Relaxed surfaces of Ca6RuO8 (Fm-3m)

Miller indices refer to the conventional cell with roughly a = 9.5 Å. A slab's termination, or an adsorbate's site, needn't be the most stable one. Unless it was free, the lattice is the bulk crystal's, which may come from another functional.

A (210) slab (60 Ca, 80 O and 10 Ru atoms), relaxed in r2SCAN with the first 60 atoms held:
150
Lattice="9.4548 0 0 4.7274 10.507 0 0 0 35.4758" pbc="T T F"
O 4.727 5.973 13.843
O 2.364 1.032 14
Ca 4.727 1.032 14
O 7.091 1.032 14
Ca 9.455 1.032 14
Ca 7.091 6.285 14
Ca 11.818 6.285 14
O 9.455 6.598 14.158
O 4.727 3.25 14.811
Ca 2.364 3.127 15.056
Ca 7.091 3.127 15.056
O 7.365 8.38 15.056
Ru 9.455 8.38 15.056
O 11.545 8.38 15.056
O 9.455 3.003 15.3
O 9.455 10.163 15.954
O 2.364 5.222 16.111
Ca 4.727 5.222 16.111
O 7.091 5.222 16.111
Ca 9.455 5.222 16.111
Ca 7.091 10.475 16.111
Ca 11.818 10.475 16.111
O 9.455 0.281 16.269
O 9.455 7.44 16.922
O 2.09 2.063 17.167
O 7.365 2.063 17.167
Ru 9.455 2.063 17.167
Ca 7.091 7.317 17.167
Ca 11.818 7.317 17.167
O 4.727 7.193 17.411
O 9.455 3.846 18.065
Ca 2.364 4.158 18.222
Ca 7.091 4.158 18.222
Ca 4.727 9.412 18.222
O 7.091 9.412 18.222
Ca 9.455 9.412 18.222
O 11.818 9.412 18.222
O 4.727 4.471 18.38
O 9.455 1.123 19.033
Ca 2.364 1 19.278
Ca 7.091 1 19.278
Ru 4.727 6.253 19.278
O 6.817 6.253 19.278
O 12.092 6.253 19.278
O 4.727 0.876 19.522
O 4.727 8.036 20.176
O 2.364 3.095 20.333
Ca 4.727 3.095 20.333
O 7.091 3.095 20.333
Ca 9.455 3.095 20.333
Ca 7.091 8.348 20.333
Ca 11.818 8.348 20.333
O 9.455 8.661 20.49
O 4.727 5.313 21.144
Ca 2.364 5.19 21.389
Ca 7.091 5.19 21.389
O 7.365 10.443 21.389
Ru 9.455 10.443 21.389
O 11.545 10.443 21.389
O 9.455 5.066 21.633
O 4.727 4.226 7.695
Ca 2.578 4.523 7.713
Ca 6.877 4.523 7.713
O 7.074 9.546 7.747
Ca 9.455 9.542 7.73
O 11.836 9.546 7.747
O 9.455 4.581 7.812
Ca 4.727 9.516 7.766
O 4.727 0.976 8.712
Ca 2.447 0.969 8.821
Ca 7.008 0.969 8.821
O 9.455 0.933 8.916
O 7.414 6.234 8.881
Ru 9.455 6.152 8.899
O 11.495 6.234 8.881
O 9.455 8.041 9.544
Ca 7.061 8.311 9.648
Ca 11.848 8.311 9.648
Ca 4.727 3.113 9.657
Ca 9.455 3.095 9.709
O 2.354 3.161 9.674
O 7.101 3.161 9.674
O 4.727 8.628 9.861
O 9.455 5.335 10.671
Ru 4.727 10.495 10.828
O 6.709 10.495 10.849
O 12.201 10.495 10.849
Ca 2.412 5.208 10.897
Ca 7.043 5.208 10.897
O 4.727 5.115 11.103
O 9.455 1.858 11.751
Ca 4.727 7.357 11.848
Ca 2.345 2.116 11.895
Ca 7.11 2.116 11.895
O 7.101 7.342 11.897
O 11.809 7.342 11.897
Ca 9.455 7.394 11.887
O 4.727 2.407 12.057
O 4.727 9.57 12.685
Ca 7.086 9.425 12.948
Ca 11.823 9.425 12.948
O 2.634 4.172 12.965
Ru 4.727 4.179 12.95
O 6.821 4.172 12.965
O 9.455 9.326 13.184
O 4.727 1.715 22.29
O 7.095 7.304 22.432
Ca 9.455 7.279 22.438
O 11.815 7.304 22.432
Ca 2.364 2.042 22.456
Ca 7.091 2.042 22.456
Ca 4.727 7.263 22.461
O 9.455 2.34 22.586
O 9.455 9.496 23.251
O 2.089 4.122 23.496
O 7.366 4.122 23.496
Ru 9.455 4.127 23.495
Ca 7.103 9.381 23.51
Ca 11.807 9.381 23.51
O 4.727 9.209 23.825
O 9.455 5.891 24.384
Ca 4.727 0.926 24.521
Ca 9.455 0.983 24.536
Ca 7.072 6.234 24.524
Ca 11.838 6.234 24.524
O 2.372 0.971 24.568
O 7.083 0.971 24.568
O 4.727 6.459 24.668
O 9.455 3.171 25.368
Ca 2.326 3.132 25.667
Ca 7.129 3.132 25.667
Ru 4.727 8.341 25.668
O 6.83 8.345 25.669
O 12.079 8.345 25.669
O 4.727 3.049 25.865
O 4.727 10.23 26.452
O 2.372 5.264 26.582
Ca 4.727 5.286 26.599
O 7.082 5.264 26.582
Ca 9.455 5.119 26.663
Ca 6.977 10.441 26.662
Ca 11.932 10.441 26.662
O 9.455 10.498 26.745
Ru 4.727 1.785 27.317
O 4.727 7.42 27.389
O 2.847 1.899 27.553
O 6.607 1.899 27.553
Ca 7.295 7.215 27.606
Ca 11.615 7.215 27.606
O 9.455 6.949 27.849
